Relaxed crystal structures

Sc2O3 (Ia-3), no spin, relaxed in HSE06:
{"group": "Ia-3", "cell": {"a": 9.826}, "sites": [["Sc", "8b", 0.25, 0.25, 0.25], ["Sc", "24d", 0.964, 0, 0.25], ["O", "48e", 0.3912, 0.1544, 0.3814]]}

Lu2SiO5 (C2/c), relaxed in HSE06:
{"group": "C2/c", "cell": {"a": 14.253, "b": 6.673, "c": 10.304, "beta": 122.06}, "sites": [["Lu", "8f", 0.0382, 0.2435, 0.4706], ["Lu", "8f", 0.1419, 0.1176, 0.8388], ["Si", "8f", 0.1822, 0.4084, 0.3058], ["O", "8f", 0.0162, 0.094, 0.8954], ["O", "8f", 0.0893, 0.4866, 0.1355], ["O", "8f", 0.1222, 0.2142, 0.3297], ["O", "8f", 0.2021, 0.1503, 0.6783], ["O", "8f", 0.2024, 0.4242, 0.9321]]}

MgZr2O5 (Cmcm), relaxed in HSE06:
{"group": "Cmcm", "cell": {"a": 3.966, "b": 10.352, "c": 10.445}, "sites": [["Mg", "4c", 0, 0.1843, 0.25], ["Zr", "8f", 0, 0.137, 0.5688], ["O", "4c", 0, 0.7705, 0.25], ["O", "8f", 0, 0.0482, 0.1132], ["O", "8f", 0, 0.3047, 0.0683]]}
